Relaxed structures: I41/amd Sn(100) on Im-3m Ta(110)

5 cells of Sn(100) on 12 of Ta(110), with [012] along [1-15]; the film is strained by +3.0% and −3.8% in the plane and +1.3% along its normal. The learned potential PET-MAD placed the film on the substrate, for up to three pairs of terminations. DFT then relaxed up to 6 Å on each side of the interface, with the rest of the substrate held and the rest of the film rigid, and the same atoms of each slab alone.

The interface (Sn40Ta60), relaxed in r2SCAN+rVV10:
100
Lattice="2.8527 8.0687 0 -11.4108 0 0 0 0 33.6" pbc="T T F"
Ta -9.508 2.687 6.562
Ta -6.656 2.687 6.562
Ta -3.803 2.687 6.562
Ta -0.95 2.687 6.562
Ta -7.607 5.377 6.562
Ta -4.754 5.377 6.562
Ta -1.901 5.377 6.562
Ta 0.952 5.377 6.562
Ta -8.557 8.066 6.562
Ta -5.705 8.066 6.562
Ta -2.852 8.066 6.562
Ta 0.001 8.066 6.562
Ta -10.46 1.344 8.768
Ta -7.607 1.344 8.768
Ta -4.754 1.344 8.768
Ta -1.901 1.344 8.768
Ta -8.558 4.034 8.768
Ta -5.705 4.034 8.768
Ta -2.852 4.034 8.768
Ta 0 4.034 8.768
Ta -6.656 6.723 8.768
Ta -3.803 6.723 8.768
Ta -0.951 6.723 8.768
Ta 1.902 6.723 8.768
Ta -8.558 0 11.132
Ta -5.705 0 11.132
Ta -2.853 0 11.132
Ta 0 0 11.132
Ta -9.509 2.69 11.132
Ta -6.656 2.69 11.132
Ta -3.804 2.69 11.132
Ta -0.951 2.69 11.132
Ta -7.607 5.379 11.132
Ta -4.755 5.379 11.132
Ta -1.902 5.379 11.132
Ta 0.951 5.379 11.132
Ta -8.558 4.027 13.45
Ta -2.851 4.013 13.434
Ta -0.003 4.03 13.439
Ta -10.457 1.338 13.458
Ta -7.59 1.333 13.462
Ta -4.743 1.322 13.46
Ta -1.899 1.33 13.465
Ta -5.701 4.016 13.456
Ta -6.66 6.716 13.46
Ta -3.806 6.704 13.456
Ta -0.948 6.717 13.455
Ta 1.9 6.721 13.459
Ta -8.545 0 15.807
Ta -0.02 0.009 15.804
Ta -9.453 2.666 15.806
Ta -6.57 2.694 15.819
Ta -3.738 2.654 15.803
Ta -0.904 2.733 15.772
Ta -4.792 5.328 15.819
Ta -1.967 5.329 15.752
Ta 0.877 5.341 15.805
Ta -7.664 5.366 15.788
Ta -2.839 8.007 15.801
Ta -0.002 8.028 15.854
Sn -1.706 1.383 18.143
Sn -4.797 1.325 18.162
Sn 0.585 3.593 18.212
Sn -3.187 4.172 18.216
Sn 2.151 6.332 18.168
Sn -0.937 6.438 18.169
Sn -4.251 7.116 18.174
Sn -9.997 0.367 18.256
Sn -7.9 2.342 18.278
Sn -6.298 4.804 18.265
Sn -4.479 3.745 21.027
Sn -1.497 5.395 21.02
Sn -4.364 0.616 21.057
Sn -7.33 2.021 21.143
Sn -1.536 2.041 21.061
Sn -10.043 3.708 21.085
Sn -7.178 5.365 21.102
Sn 1.339 6.871 21.052
Sn -4.255 6.954 21.106
Sn -10.187 0.471 21.161
Sn -4.54 0.421 24.138
Sn -9.923 0.576 24.138
Sn -1.687 2.035 24.138
Sn -7.071 2.19 24.138
Sn 1.166 3.648 24.138
Sn -4.218 3.804 24.138
Sn -7.392 5.262 24.138
Sn -1.365 5.417 24.138
Sn -4.54 6.876 24.138
Sn 1.488 7.031 24.138
Sn -10.174 0.456 27.103
Sn -4.284 0.544 27.1
Sn -7.322 2.07 27.103
Sn -1.431 2.158 27.1
Sn -4.469 3.684 27.103
Sn -9.989 3.772 27.1
Sn -1.616 5.297 27.103
Sn -7.137 5.386 27.1
Sn 1.236 6.911 27.103
Sn -4.284 6.999 27.1

The strained slab of I41/amd Sn(100) alone (Sn40), relaxed in r2SCAN+rVV10:
40
Lattice="2.8527 8.0687 0 -11.4108 0 0 0 0 22.4" pbc="T T F"
Sn -10.16 0.408 6.686
Sn -4.344 0.466 6.685
Sn -7.307 2.022 6.686
Sn -1.492 2.079 6.685
Sn -4.455 3.635 6.686
Sn -10.049 3.693 6.685
Sn -1.602 5.249 6.686
Sn -7.197 5.307 6.685
Sn -4.344 6.921 6.685
Sn 1.251 6.863 6.686
Sn -10.127 0.432 9.665
Sn -4.377 0.442 9.664
Sn -7.274 2.045 9.665
Sn -1.524 2.056 9.664
Sn -10.082 3.67 9.664
Sn -4.421 3.659 9.665
Sn -7.23 5.283 9.664
Sn -1.568 5.273 9.665
Sn -4.377 6.897 9.664
Sn 1.284 6.887 9.665
Sn -4.558 0.36 12.682
Sn -9.942 0.515 12.683
Sn -1.706 1.973 12.682
Sn -7.089 2.128 12.683
Sn 1.147 3.587 12.682
Sn -4.236 3.742 12.683
Sn -7.411 5.201 12.682
Sn -1.384 5.356 12.683
Sn -4.558 6.815 12.682
Sn 1.469 6.97 12.683
Sn -10.193 0.395 15.648
Sn -4.303 0.483 15.645
Sn -7.34 2.009 15.648
Sn -1.45 2.097 15.645
Sn -4.487 3.622 15.648
Sn -10.008 3.711 15.645
Sn -1.635 5.236 15.648
Sn -7.155 5.324 15.645
Sn 1.218 6.85 15.648
Sn -4.303 6.938 15.645
